Relaxed structures from a DFT study of these cases:
- the reaction O-H* + Ru(EtCp)2 → O-Ru(EtCp)* + EtCpH (Ru(EtCp)2 = bis(ethylcyclopentadienyl)ruthenium) at a full inhibitor layer of bis(dimethylamino)dimethylsilane (bound by SiMe2(NMe2)2 + H* → SiC4H12N* + C2H7N; 1.8 per nm²), less one molecule per cell, on amorphous Al2O3 with 7.2 OH per nm²
- bis(ethylcyclopentadienyl)ruthenium adsorbed on a full inhibitor layer of bis(dimethylamino)dimethylsilane (bound by SiMe2(NMe2)2 + H* → SiC4H12N* + C2H7N; 1.8 per nm²), less one molecule per cell, on amorphous Al2O3 with 7.2 OH per nm²
- the reaction O-[C4H12NSi]* + Ru(EtCp)2 → O-Ru(EtCp)* + [C4H12NSi]EtCp (Ru(EtCp)2 = bis(ethylcyclopentadienyl)ruthenium) at a full inhibitor layer of bis(dimethylamino)dimethylsilane (bound by SiMe2(NMe2)2 + H* → SiC4H12N* + C2H7N; 1.8 per nm²), less one molecule per cell, on amorphous Al2O3 with 7.2 OH per nm²
- the reaction O-[C4H12NSi]* + Ru(EtCp)2 → O-Ru(EtCp)* + [C4H12NSi]EtCp (Ru(EtCp)2 = bis(ethylcyclopentadienyl)ruthenium) at a full inhibitor layer of bis(dimethylamino)dimethylsilane (bound by SiMe2(NMe2)2 + H* → SiC4H12N* + C2H7N; 1.8 per nm²) on amorphous Al2O3 with 7.2 OH per nm²
- the reaction O-H* + Ru(EtCp)2 → O-Ru(EtCp)* + EtCpH (Ru(EtCp)2 = bis(ethylcyclopentadienyl)ruthenium) at a full inhibitor layer of bis(dimethylamino)dimethylsilane (bound by SiMe2(NMe2)2 + H* → SiC4H12N* + C2H7N; 1.8 per nm²) on amorphous Al2O3 with 7.2 OH per nm²
- bis(ethylcyclopentadienyl)ruthenium adsorbed on a full inhibitor layer of bis(dimethylamino)dimethylsilane (bound by SiMe2(NMe2)2 + H* → SiC4H12N* + C2H7N; 1.8 per nm²) on amorphous Al2O3 with 7.2 OH per nm²

They can include metastable forms and reference structures, such as a clean host or a free molecule. Learned potentials proposed many of the starting structures, and made any amorphous part.

A slab (Al36C4H25NO61Si), relaxed in r2SCAN+rVV10 with the first 52 atoms held:
128
Lattice="10.3634 0 0 -0.0736 10.699 0 0 0 27.5" pbc="T T F"
H 0.559 4.656 6
H 9.607 0.713 6.199
H 5.632 10.403 6.731
O 0.467 5.129 6.829
O 9.748 10.666 6.761
H 9.216 6.821 7.071
O 5.081 10.394 7.52
H 5.85 3.325 7.611
H 1.074 0.032 7.696
O 8.667 6.339 7.703
O 9.895 2.857 7.856
O 7.309 9.059 7.923
O 7.394 1.112 8.008
O 5.21 2.731 8.013
O 2.407 3.369 8.13
Al 9.449 4.684 8.081
Al 1.776 5.05 8.104
O 2.843 6.349 8.106
Al 8.641 10.293 8.097
O 1.708 0.529 8.281
Al 1.059 2.227 8.485
Al 5.694 1.061 8.626
O 7.882 4.029 8.639
O 9.609 8.793 8.656
Al 8.473 2.212 8.85
Al 5.698 9.097 8.78
Al 8.071 7.672 8.858
O 3.776 9.044 9.201
Al 3.864 3.176 9.336
O 0.419 4.942 9.326
O 9.387 0.712 9.424
Al 3.141 7.388 9.432
O 4.031 1.361 9.509
O 6.329 7.542 9.528
Al 2.936 10.63 9.5
O 5.972 10.427 9.972
Al 6.879 4.149 10.114
O 0.801 2.328 10.245
O 5.134 4.168 10.174
Al 10.305 8.272 10.16
O 1.593 7.613 10.329
O 9.011 7.104 10.36
O 7.605 2.534 10.503
O 2.728 4.054 10.619
Al 0.226 0.58 10.739
O 4.096 6.629 10.674
Al 0.954 4.024 10.781
O 1.936 10.629 10.955
O 7.274 5.504 11.122
Al 5.875 6.843 11.183
O 9.971 9.604 11.252
Al 4.009 4.947 11.604
Al 5.882 10.12 11.641
Al 8.892 5.934 11.7
O 10.055 4.546 11.952
Al 8.011 1.817 12.089
Al 1.99 7.265 12.083
O 9.74 1.326 12.214
O 6.365 8.451 12.196
O 4.385 10.534 12.502
O 6.883 0.552 12.579
O 2.475 5.645 12.568
O 5.235 5.97 12.619
O 0.271 7.418 12.662
Al 2.551 10.396 12.69
O 4.511 3.567 12.769
Al 10.098 9.12 12.894
O 2.725 8.535 13.068
O 7.625 3.12 13.181
O 2.308 1.425 13.329
O 8.612 5.923 13.508
O 0.876 10.226 13.533
Al 0.398 1.206 13.713
Al 3.491 2.588 13.833
Al 6.008 3.337 13.784
Al 9.675 4.363 13.809
Al 7.062 8.513 13.877
O 8.812 8.608 13.939
Al 5.352 0.238 14.039
O 0.305 2.919 14.334
Al 2.267 5.354 14.314
Al 5.126 6.149 14.323
O 5.069 1.912 14.501
O 0.547 5.516 14.538
Al 9.957 7.043 14.46
H 1.249 3.251 14.657
O 2.623 3.738 14.802
O 6.488 7.149 14.805
O 6.623 10.001 14.795
O 9.418 0.921 14.947
O 6.041 4.719 14.918
O 3.487 6.576 14.863
Al 2.827 8.334 14.939
O 3.892 9.974 14.908
Al 7.64 5.627 15.089
O 0.962 8.064 15.199
O 8.655 4.134 15.34
Al 8.056 10.646 15.667
Al 9.181 2.517 15.873
O 8.848 6.737 15.939
H 3.899 10.058 15.875
H 0.746 8.366 16.109
H 8.537 7.592 16.315
O 7.634 1.551 16.392
O 3.052 8.537 16.701
O 8.494 9.371 16.75
H 7.033 1.756 17.108
H 9.387 9.345 17.119
H 1.145 5.926 17.179
O 10.162 2.536 17.283
H 0.286 3.332 17.5
H 2.841 5.579 17.543
H 1.638 10.656 17.647
C 1.955 6.118 17.89
Si 2.342 7.941 18.02
N 0.786 8.792 18.157
H 0.074 0.072 18.277
C 0.949 10.238 18.383
H 1.667 5.69 18.853
H 10.027 7.174 18.91
C 10.229 8.219 19.148
H 9.275 8.753 19.137
H 4.341 7.702 19.437
H 1.336 10.459 19.388
C 3.414 8.276 19.508
H 3.689 9.331 19.57
H 0.266 8.278 20.172
H 2.926 7.999 20.445

A slab (Al36C18H43NO61RuSi), relaxed in r2SCAN+rVV10 with the first 52 atoms held:
161
Lattice="10.3634 0 0 -0.0736 10.699 0 0 0 32.5" pbc="T T F"
H 0.559 4.656 6
H 9.607 0.713 6.199
H 5.632 10.403 6.731
O 0.467 5.129 6.829
O 9.748 10.666 6.761
H 9.216 6.821 7.071
O 5.081 10.394 7.52
H 5.85 3.325 7.611
H 1.074 0.032 7.696
O 8.667 6.339 7.703
O 9.895 2.857 7.856
O 7.309 9.059 7.923
O 7.394 1.112 8.008
O 5.21 2.731 8.013
O 2.407 3.369 8.13
Al 9.449 4.684 8.081
Al 1.776 5.05 8.104
O 2.843 6.349 8.106
Al 8.641 10.293 8.097
O 1.708 0.529 8.281
Al 1.059 2.227 8.485
Al 5.694 1.061 8.626
O 7.882 4.029 8.639
O 9.609 8.793 8.656
Al 8.473 2.212 8.85
Al 5.698 9.097 8.78
Al 8.071 7.672 8.858
O 3.776 9.044 9.201
Al 3.864 3.176 9.336
O 0.419 4.942 9.326
O 9.387 0.712 9.424
Al 3.141 7.388 9.432
O 4.031 1.361 9.509
O 6.329 7.542 9.528
Al 2.936 10.63 9.5
O 5.972 10.427 9.972
Al 6.879 4.149 10.114
O 0.801 2.328 10.245
O 5.134 4.168 10.174
Al 10.305 8.272 10.16
O 1.593 7.613 10.329
O 9.011 7.104 10.36
O 7.605 2.534 10.503
O 2.728 4.054 10.619
Al 0.226 0.58 10.739
O 4.096 6.629 10.674
Al 0.954 4.024 10.781
O 1.936 10.629 10.955
O 7.274 5.504 11.122
Al 5.875 6.843 11.183
O 9.971 9.604 11.252
Al 4.009 4.947 11.604
Al 5.876 10.111 11.639
Al 8.893 5.924 11.701
O 10.057 4.55 11.943
Al 8.007 1.81 12.088
Al 2.004 7.269 12.083
O 9.723 1.301 12.22
O 6.373 8.462 12.225
O 4.382 10.536 12.495
O 6.87 0.548 12.584
O 2.485 5.649 12.569
O 5.241 5.968 12.609
O 4.508 3.563 12.74
O 0.297 7.421 12.677
Al 2.544 10.407 12.694
Al 10.098 9.118 12.893
O 2.726 8.548 13.072
O 7.635 3.136 13.156
O 2.331 1.402 13.357
O 8.633 5.896 13.515
O 0.85 10.233 13.567
Al 0.342 1.205 13.747
Al 6.012 3.362 13.726
Al 3.507 2.583 13.824
Al 9.678 4.328 13.816
Al 7.09 8.565 13.919
O 8.835 8.567 13.935
Al 5.382 0.252 14.013
O 0.37 2.932 14.213
Al 2.287 5.347 14.312
Al 5.154 6.175 14.304
O 5.099 1.925 14.463
Al 9.994 7.03 14.455
H 1.275 3.241 14.568
O 0.564 5.492 14.553
O 2.696 3.75 14.824
O 6.511 7.172 14.811
O 6.645 10.063 14.848
O 6.066 4.741 14.865
O 3.516 6.57 14.852
Al 2.874 8.326 14.932
O 3.952 9.947 14.908
O 9.338 1.014 15.001
Al 7.661 5.623 15.072
O 1.03 8.023 15.241
O 8.647 4.095 15.362
Al 8.058 0.077 15.832
O 8.876 6.717 15.941
H 4.055 9.965 15.872
Al 9.058 2.51 16.082
H 0.871 8.168 16.207
H 8.541 7.576 16.279
H 5.999 2.893 16.382
O 3.218 8.469 16.703
O 8.544 9.343 16.682
O 7.727 1.526 16.841
H 9.5 9.287 16.77
H 4.516 3.703 16.871
H 0.681 3.284 17.05
C 5.36 3.092 17.228
H 5.548 6.177 17.225
O 10.335 2.671 17.251
H 1.593 5.701 17.296
H 4.457 0.985 17.387
H 7.725 4.823 17.516
H 3.31 5.511 17.66
H 1.791 10.401 17.745
C 4.917 1.82 17.899
H 0.052 10.447 17.944
C 2.387 5.986 17.997
Si 2.575 7.844 18.032
C 6.156 6.204 18.132
H 6.792 7.091 18.077
N 0.936 8.51 18.092
C 6.981 4.928 18.312
C 0.96 9.961 18.301
C 6.129 3.701 18.381
H 9.32 8.161 18.748
H 8.278 9.887 18.669
H 0.009 6.758 18.785
Ru 6.913 1.683 18.948
H 9.784 1.479 18.992
H 2.13 5.566 18.973
H 5.47 6.317 18.972
C -0.025 7.833 18.961
H 7.562 5.011 19.235
C 4.807 2.037 19.284
H 9.704 3.983 19.35
H 1.071 10.224 19.364
C 8.106 10.638 19.422
H 4.563 8.117 19.501
C 3.525 8.448 19.529
H 3.534 9.542 19.538
C 8.948 1.154 19.597
C 5.561 3.221 19.585
H 4.293 1.413 20.002
H 0.173 8.025 20.029
C 7.03 10.665 20.33
H 0.511 3.22 20.404
C 9.983 3.85 20.396
H 6.262 9.914 20.435
H 3.082 8.106 20.468
C 8.355 1.924 20.623
H 5.702 3.646 20.57
H 10.25 4.82 20.819
C 7.181 1.206 21.045
C 8.856 3.211 21.198
H 8.018 3.909 21.302
H 6.492 1.536 21.81
H 9.196 3.01 22.222

A slab (Al36C11H33NO61RuSi), relaxed in r2SCAN+rVV10 with the first 52 atoms held:
144
Lattice="10.3634 0 0 -0.0736 10.699 0 0 0 32.5" pbc="T T F"
H 0.559 4.656 6
H 9.607 0.713 6.199
H 5.632 10.403 6.731
O 0.467 5.129 6.829
O 9.748 10.666 6.761
H 9.216 6.821 7.071
O 5.081 10.394 7.52
H 5.85 3.325 7.611
H 1.074 0.032 7.696
O 8.667 6.339 7.703
O 9.895 2.857 7.856
O 7.309 9.059 7.923
O 7.394 1.112 8.008
O 5.21 2.731 8.013
O 2.407 3.369 8.13
Al 9.449 4.684 8.081
Al 1.776 5.05 8.104
O 2.843 6.349 8.106
Al 8.641 10.293 8.097
O 1.708 0.529 8.281
Al 1.059 2.227 8.485
Al 5.694 1.061 8.626
O 7.882 4.029 8.639
O 9.609 8.793 8.656
Al 8.473 2.212 8.85
Al 5.698 9.097 8.78
Al 8.071 7.672 8.858
O 3.776 9.044 9.201
Al 3.864 3.176 9.336
O 0.419 4.942 9.326
O 9.387 0.712 9.424
Al 3.141 7.388 9.432
O 4.031 1.361 9.509
O 6.329 7.542 9.528
Al 2.936 10.63 9.5
O 5.972 10.427 9.972
Al 6.879 4.149 10.114
O 0.801 2.328 10.245
O 5.134 4.168 10.174
Al 10.305 8.272 10.16
O 1.593 7.613 10.329
O 9.011 7.104 10.36
O 7.605 2.534 10.503
O 2.728 4.054 10.619
Al 0.226 0.58 10.739
O 4.096 6.629 10.674
Al 0.954 4.024 10.781
O 1.936 10.629 10.955
O 7.274 5.504 11.122
Al 5.875 6.843 11.183
O 9.971 9.604 11.252
Al 4.009 4.947 11.604
Al 5.884 10.127 11.641
Al 8.895 5.937 11.697
O 10.053 4.559 11.939
Al 8.023 1.82 12.082
Al 1.995 7.27 12.084
O 9.738 1.312 12.221
O 6.355 8.449 12.189
O 4.385 10.546 12.504
O 6.86 0.589 12.576
O 2.492 5.653 12.58
O 5.235 5.951 12.624
O 0.275 7.413 12.647
Al 2.549 10.406 12.693
O 4.535 3.518 12.758
Al 10.107 9.117 12.892
O 2.722 8.546 13.073
O 7.662 3.147 13.159
O 2.347 1.415 13.384
O 8.603 5.922 13.505
O 0.875 10.237 13.526
Al 0.388 1.21 13.741
Al 6.043 3.365 13.739
Al 9.664 4.356 13.801
Al 3.499 2.61 13.87
Al 7.063 8.495 13.868
O 8.809 8.585 13.909
Al 5.353 0.225 14.031
O 0.345 2.946 14.218
Al 2.261 5.38 14.328
Al 5.11 6.153 14.328
Al 9.939 7.039 14.438
O 0.539 5.521 14.535
O 5.114 1.926 14.576
H 1.219 3.264 14.617
O 6.607 9.975 14.747
O 2.695 3.793 14.833
O 6.48 7.139 14.807
O 6.034 4.711 14.909
O 3.48 6.613 14.887
O 3.899 9.973 14.92
O 9.453 0.938 15.001
Al 2.801 8.367 14.955
Al 7.636 5.635 15.097
O 0.929 8.079 15.164
O 8.646 4.143 15.335
Al 8.059 0.013 15.65
Al 8.967 2.492 15.929
O 8.841 6.755 15.933
H 3.922 10.117 15.88
H 0.672 8.423 16.043
O 7.426 1.591 16.191
H 8.516 7.615 16.288
O 2.919 8.607 16.728
O 8.402 9.399 16.711
Ru 5.533 2.027 16.817
H 9.291 9.359 17.09
H 2.894 3.148 17.236
O 10.004 2.571 17.307
H 4.669 5.215 17.277
H 0.82 6.062 17.261
H 1.238 0.066 17.402
H 2.535 5.663 17.384
H 7.181 4.669 17.537
H 3.25 0.504 17.649
H 10.29 3.439 17.595
C 3.72 2.688 17.758
C 1.719 6.203 17.869
C 3.918 1.294 17.958
Si 2.16 8.016 18.024
H 6.715 6.307 18.059
C 5.121 4.842 18.2
N 0.608 8.872 18.157
C 4.878 3.369 18.274
C 6.591 5.241 18.261
C 0.708 10.332 18.293
H 10.153 0.082 18.383
C 5.174 1.098 18.643
H 1.552 5.732 18.841
H 5.603 0.145 18.92
C 5.758 2.383 18.862
H 4.574 5.325 19.02
H 9.946 7.25 19.033
H 9.107 8.799 19.143
H 7.027 5.041 19.242
C 10.089 8.319 19.192
H 1.285 10.647 19.175
H 6.716 2.573 19.321
H 4.192 7.856 19.406
C 3.212 8.325 19.534
H 3.384 9.393 19.689
H 0.121 8.474 20.207
H 2.766 7.92 20.445

A slab (Al36C4H25NO61Si), relaxed in r2SCAN+rVV10 with the first 52 atoms held:
128
Lattice="10.3634 0 0 -0.0736 10.699 0 0 0 27.5" pbc="T T F"
H 0.559 4.656 6
H 9.607 0.713 6.199
H 5.632 10.403 6.731
O 0.467 5.129 6.829
O 9.748 10.666 6.761
H 9.216 6.821 7.071
O 5.081 10.394 7.52
H 5.85 3.325 7.611
H 1.074 0.032 7.696
O 8.667 6.339 7.703
O 9.895 2.857 7.856
O 7.309 9.059 7.923
O 7.394 1.112 8.008
O 5.21 2.731 8.013
O 2.407 3.369 8.13
Al 9.449 4.684 8.081
Al 1.776 5.05 8.104
O 2.843 6.349 8.106
Al 8.641 10.293 8.097
O 1.708 0.529 8.281
Al 1.059 2.227 8.485
Al 5.694 1.061 8.626
O 7.882 4.029 8.639
O 9.609 8.793 8.656
Al 8.473 2.212 8.85
Al 5.698 9.097 8.78
Al 8.071 7.672 8.858
O 3.776 9.044 9.201
Al 3.864 3.176 9.336
O 0.419 4.942 9.326
O 9.387 0.712 9.424
Al 3.141 7.388 9.432
O 4.031 1.361 9.509
O 6.329 7.542 9.528
Al 2.936 10.63 9.5
O 5.972 10.427 9.972
Al 6.879 4.149 10.114
O 0.801 2.328 10.245
O 5.134 4.168 10.174
Al 10.305 8.272 10.16
O 1.593 7.613 10.329
O 9.011 7.104 10.36
O 7.605 2.534 10.503
O 2.728 4.054 10.619
Al 0.226 0.58 10.739
O 4.096 6.629 10.674
Al 0.954 4.024 10.781
O 1.936 10.629 10.955
O 7.274 5.504 11.122
Al 5.875 6.843 11.183
O 9.971 9.604 11.252
Al 4.009 4.947 11.604
Al 5.899 10.126 11.643
Al 8.891 5.933 11.697
O 10.052 4.545 11.952
Al 8.022 1.814 12.084
Al 1.985 7.268 12.086
O 9.752 1.33 12.216
O 6.365 8.442 12.186
O 4.392 10.532 12.491
O 6.924 0.536 12.567
O 2.472 5.647 12.57
O 5.237 5.964 12.619
O 0.259 7.425 12.665
Al 2.554 10.384 12.698
O 4.515 3.56 12.767
Al 10.084 9.127 12.897
O 2.73 8.53 13.067
O 7.635 3.114 13.186
O 2.303 1.424 13.328
O 8.606 5.929 13.507
O 0.875 10.217 13.538
Al 0.403 1.199 13.715
Al 3.484 2.592 13.825
Al 6.01 3.319 13.781
Al 9.668 4.359 13.804
Al 7.05 8.498 13.862
O 8.8 8.628 13.961
Al 5.283 0.202 14.064
O 0.294 2.911 14.345
Al 2.263 5.365 14.319
Al 5.121 6.135 14.323
Al 9.952 7.035 14.45
O 5.054 1.897 14.502
O 0.539 5.504 14.533
H 1.231 3.252 14.663
O 2.623 3.743 14.799
O 6.483 7.139 14.805
O 6.579 9.975 14.778
O 9.42 0.906 14.95
O 6.04 4.705 14.916
O 3.494 6.579 14.869
O 3.813 9.991 14.914
Al 2.831 8.345 14.956
Al 7.634 5.628 15.087
O 0.969 8.029 15.173
O 8.65 4.143 15.341
Al 8.016 10.653 15.618
Al 9.147 2.512 15.846
O 8.848 6.743 15.939
H 3.774 10.368 15.868
H 0.921 8.096 16.137
O 7.569 1.574 16.284
H 8.552 7.59 16.331
H 2.481 1.77 16.662
O 2.844 8.412 16.747
H 1.64 0.218 16.802
H 6.83 1.826 16.838
O 8.402 9.434 16.794
C 2.37 0.874 17.283
O 10.087 2.498 17.288
N 3.66 0.188 17.427
H 4.768 1.967 17.363
H 5.905 8.795 17.531
H 8.941 9.675 17.548
H 0.087 3.325 17.605
C 4.655 1.082 18.002
Si 3.491 9.2 17.984
H 5.615 0.569 18.09
H 1.951 1.195 18.243
C 5.218 8.625 18.365
H 5.186 7.546 18.544
H 4.37 1.439 19.002
H 5.645 9.09 19.256
H 1.379 9.416 19.264
C 2.394 9.08 19.486
H 2.33 8.047 19.837
H 2.771 9.687 20.313

A slab (Al36C18H43NO61RuSi), relaxed in r2SCAN+rVV10 with the first 52 atoms held:
161
Lattice="10.3634 0 0 -0.0736 10.699 0 0 0 32.5" pbc="T T F"
H 0.559 4.656 6
H 9.607 0.713 6.199
H 5.632 10.403 6.731
O 0.467 5.129 6.829
O 9.748 10.666 6.761
H 9.216 6.821 7.071
O 5.081 10.394 7.52
H 5.85 3.325 7.611
H 1.074 0.032 7.696
O 8.667 6.339 7.703
O 9.895 2.857 7.856
O 7.309 9.059 7.923
O 7.394 1.112 8.008
O 5.21 2.731 8.013
O 2.407 3.369 8.13
Al 9.449 4.684 8.081
Al 1.776 5.05 8.104
O 2.843 6.349 8.106
Al 8.641 10.293 8.097
O 1.708 0.529 8.281
Al 1.059 2.227 8.485
Al 5.694 1.061 8.626
O 7.882 4.029 8.639
O 9.609 8.793 8.656
Al 8.473 2.212 8.85
Al 5.698 9.097 8.78
Al 8.071 7.672 8.858
O 3.776 9.044 9.201
Al 3.864 3.176 9.336
O 0.419 4.942 9.326
O 9.387 0.712 9.424
Al 3.141 7.388 9.432
O 4.031 1.361 9.509
O 6.329 7.542 9.528
Al 2.936 10.63 9.5
O 5.972 10.427 9.972
Al 6.879 4.149 10.114
O 0.801 2.328 10.245
O 5.134 4.168 10.174
Al 10.305 8.272 10.16
O 1.593 7.613 10.329
O 9.011 7.104 10.36
O 7.605 2.534 10.503
O 2.728 4.054 10.619
Al 0.226 0.58 10.739
O 4.096 6.629 10.674
Al 0.954 4.024 10.781
O 1.936 10.629 10.955
O 7.274 5.504 11.122
Al 5.875 6.843 11.183
O 9.971 9.604 11.252
Al 4.009 4.947 11.604
Al 8.885 5.928 11.69
Al 5.917 10.139 11.671
O 10.048 4.544 11.953
Al 8.058 1.794 12.061
Al 1.987 7.297 12.103
O 9.796 1.361 12.205
O 6.342 8.418 12.18
O 7.13 0.41 12.484
O 2.45 5.653 12.533
O 5.234 5.945 12.609
O 4.413 10.507 12.602
O 4.528 3.538 12.74
O 0.26 7.459 12.703
Al 2.524 10.352 12.716
Al 10.037 9.151 12.899
O 2.73 8.524 13.136
O 7.622 3.067 13.183
O 2.294 1.399 13.308
O 8.613 5.943 13.498
O 0.837 10.216 13.558
Al 0.383 1.207 13.721
Al 3.479 2.57 13.76
Al 6.005 3.281 13.775
Al 9.668 4.353 13.799
Al 7.021 8.509 13.842
O 8.772 8.666 13.996
Al 5.103 0.122 14.258
Al 2.259 5.345 14.263
Al 5.123 6.114 14.306
O 0.292 2.913 14.365
O 5.02 1.87 14.497
O 0.542 5.502 14.524
Al 9.966 7.043 14.455
H 1.238 3.249 14.648
O 2.624 3.725 14.734
O 3.492 6.518 14.834
O 6.479 7.131 14.788
O 6.506 9.966 14.775
O 9.351 0.952 14.927
O 6.035 4.687 14.896
Al 7.626 5.636 15.064
Al 2.849 8.258 15.108
O 3.662 9.986 15.11
O 8.622 4.149 15.307
O 0.984 8.005 15.278
Al 7.996 10.622 15.573
H 1.683 1.124 15.739
Al 9.028 2.518 15.87
O 8.855 6.737 15.935
H 3.444 10.324 16.066
H 0.89 7.973 16.24
O 7.493 1.513 16.309
H 8.591 7.607 16.307
H 1.003 10.3 16.403
H 3.708 2.119 16.494
C 1.498 0.57 16.665
H 3.796 4.477 16.699
O 8.526 9.422 16.719
H 1.208 5.346 16.761
O 3.114 8.189 16.879
H 6.957 1.688 17.085
H 6.508 8.138 17.197
N 2.791 0.415 17.336
H 0.775 1.141 17.251
O 9.735 2.674 17.44
H 5.77 3.544 17.395
C 3.435 1.722 17.472
H 5.402 10.469 17.475
H 10.279 3.445 17.613
C 3.259 4.811 17.572
C 1.906 5.291 17.588
H 8.264 9.518 17.638
H 6.354 5.124 17.857
H 2.782 2.45 17.96
C 5.84 8.418 17.998
H 4.349 1.634 18.067
C 6.128 4.128 18.246
Ru 3.254 6.812 18.237
C 5.274 9.633 18.151
H 0.96 8.524 18.266
H 7.061 3.689 18.607
C 3.761 4.762 18.919
Si 2.588 10.34 18.919
C 1.623 5.633 18.958
C 5.295 7.502 18.977
C 1.072 9.259 19.059
H 0.191 9.91 19.066
H 0.698 6.054 19.327
H 5.808 6.605 19.296
C 4.301 9.614 19.286
C 5.078 4.197 19.35
H 4.899 3.185 19.736
C 2.74 5.261 19.764
C 4.334 8.173 19.757
H 1.458 1.56 19.964
H 1.095 8.72 20.01
H 4.675 10.243 20.107
C 2.343 0.968 20.217
H 5.461 4.763 20.206
H 3.176 1.659 20.359
H 2.805 5.378 20.834
H 2.146 0.49 21.182
C 4.042 7.851 21.201
H 4.292 6.803 21.373
H 2.973 7.953 21.419
H 5.905 8.69 21.954
C 4.838 8.708 22.192
H 4.51 9.749 22.186
H 4.711 8.332 23.209

A slab (Al36C7H22O61Ru), relaxed in r2SCAN+rVV10 with the first 52 atoms held:
127
Lattice="10.3634 0 0 -0.0736 10.699 0 0 0 32.5" pbc="T T F"
H 0.559 4.656 6
H 9.607 0.713 6.199
H 5.632 10.403 6.731
O 0.467 5.129 6.829
O 9.748 10.666 6.761
H 9.216 6.821 7.071
O 5.081 10.394 7.52
H 5.85 3.325 7.611
H 1.074 0.032 7.696
O 8.667 6.339 7.703
O 9.895 2.857 7.856
O 7.309 9.059 7.923
O 7.394 1.112 8.008
O 5.21 2.731 8.013
O 2.407 3.369 8.13
Al 9.449 4.684 8.081
Al 1.776 5.05 8.104
O 2.843 6.349 8.106
Al 8.641 10.293 8.097
O 1.708 0.529 8.281
Al 1.059 2.227 8.485
Al 5.694 1.061 8.626
O 7.882 4.029 8.639
O 9.609 8.793 8.656
Al 8.473 2.212 8.85
Al 5.698 9.097 8.78
Al 8.071 7.672 8.858
O 3.776 9.044 9.201
Al 3.864 3.176 9.336
O 0.419 4.942 9.326
O 9.387 0.712 9.424
Al 3.141 7.388 9.432
O 4.031 1.361 9.509
O 6.329 7.542 9.528
Al 2.936 10.63 9.5
O 5.972 10.427 9.972
Al 6.879 4.149 10.114
O 0.801 2.328 10.245
O 5.134 4.168 10.174
Al 10.305 8.272 10.16
O 1.593 7.613 10.329
O 9.011 7.104 10.36
O 7.605 2.534 10.503
O 2.728 4.054 10.619
Al 0.226 0.58 10.739
O 4.096 6.629 10.674
Al 0.954 4.024 10.781
O 1.936 10.629 10.955
O 7.274 5.504 11.122
Al 5.875 6.843 11.183
O 9.971 9.604 11.252
Al 4.009 4.947 11.604
Al 5.883 10.126 11.645
Al 8.892 5.932 11.699
O 10.049 4.541 11.949
Al 8.02 1.816 12.088
Al 1.99 7.267 12.082
O 9.747 1.323 12.218
O 6.367 8.452 12.195
O 4.387 10.533 12.517
O 6.888 0.557 12.577
O 2.468 5.645 12.563
O 5.238 5.965 12.614
O 0.266 7.419 12.657
Al 2.548 10.395 12.688
O 4.517 3.559 12.766
Al 10.091 9.121 12.894
O 2.729 8.54 13.059
O 7.648 3.122 13.186
O 2.309 1.421 13.34
O 8.608 5.92 13.509
O 0.875 10.218 13.537
Al 0.396 1.196 13.725
Al 3.494 2.59 13.837
Al 6.018 3.327 13.777
Al 9.656 4.347 13.805
Al 7.063 8.506 13.874
O 8.812 8.606 13.95
Al 5.344 0.229 14.058
O 0.299 2.91 14.341
Al 2.262 5.361 14.311
Al 5.132 6.138 14.318
Al 9.959 7.03 14.444
O 5.071 1.909 14.505
O 0.537 5.493 14.532
H 1.23 3.249 14.661
O 2.634 3.747 14.806
O 3.499 6.571 14.843
O 6.49 7.143 14.806
O 6.626 9.993 14.793
O 6.052 4.711 14.901
Al 2.836 8.324 14.93
O 3.901 9.955 14.937
O 9.407 0.92 14.95
Al 7.639 5.628 15.096
O 0.984 8.013 15.172
O 8.654 4.138 15.357
Al 8.044 10.653 15.673
Al 9.171 2.515 15.882
O 8.854 6.744 15.938
H 3.888 10.054 15.904
H 0.951 7.987 16.149
H 8.567 7.6 16.326
O 7.604 1.566 16.369
O 2.968 8.475 16.717
O 8.459 9.408 16.806
H 7.005 1.774 17.086
H 2.404 4.664 17.135
O 10.138 2.486 17.297
H 4.749 4.297 17.308
H 9.157 9.59 17.438
H 0.031 5.917 17.54
H 5.243 5.975 17.528
H 0.224 3.262 17.629
C 5.199 4.996 18.014
C 2.141 5.274 17.99
Ru 2.443 7.344 18.096
H 6.221 4.661 18.212
C 0.881 5.93 18.21
C 2.992 5.556 19.117
C 4.399 5.09 19.309
C 0.958 6.602 19.474
H 4.374 4.107 19.796
H 0.185 7.215 19.911
H 4.897 5.766 20.01
C 2.241 6.358 20.029
H 2.623 6.776 20.948

A molecule (C11H21NSi), relaxed in r2SCAN+rVV10:
34
C11H21NSi
Si -0.654 0.572 0.841
C -0.617 1.731 2.304
H -0.328 1.188 3.208
H 0.087 2.554 2.181
H -1.608 2.158 2.475
C -2.023 -0.671 1.123
H -2.055 -1.483 0.397
H -2.993 -0.169 1.112
H -1.897 -1.124 2.11
C -0.289 2.69 -0.929
N -0.965 1.45 -0.602
C -1.544 0.826 -1.775
H -1.002 3.415 -1.344
H 0.507 2.538 -1.669
H 0.165 3.13 -0.043
H -2.113 -0.063 -1.502
H -0.779 0.53 -2.507
H -2.233 1.52 -2.273
C 1.03 -0.38 0.811
C 1.176 -1.07 -0.498
C 0.411 -2.275 -0.939
C 0.397 -3.404 0.091
C 2.108 -0.391 -1.225
C 2.655 0.684 -0.437
C 2.069 0.676 0.787
H 1.011 -1.019 1.699
H -0.625 -2.005 -1.179
H 0.847 -2.634 -1.875
H 1.414 -3.712 0.342
H -0.14 -4.275 -0.289
H -0.093 -3.09 1.014
H 2.397 -0.628 -2.241
H 3.41 1.381 -0.775
H 2.274 1.349 1.608
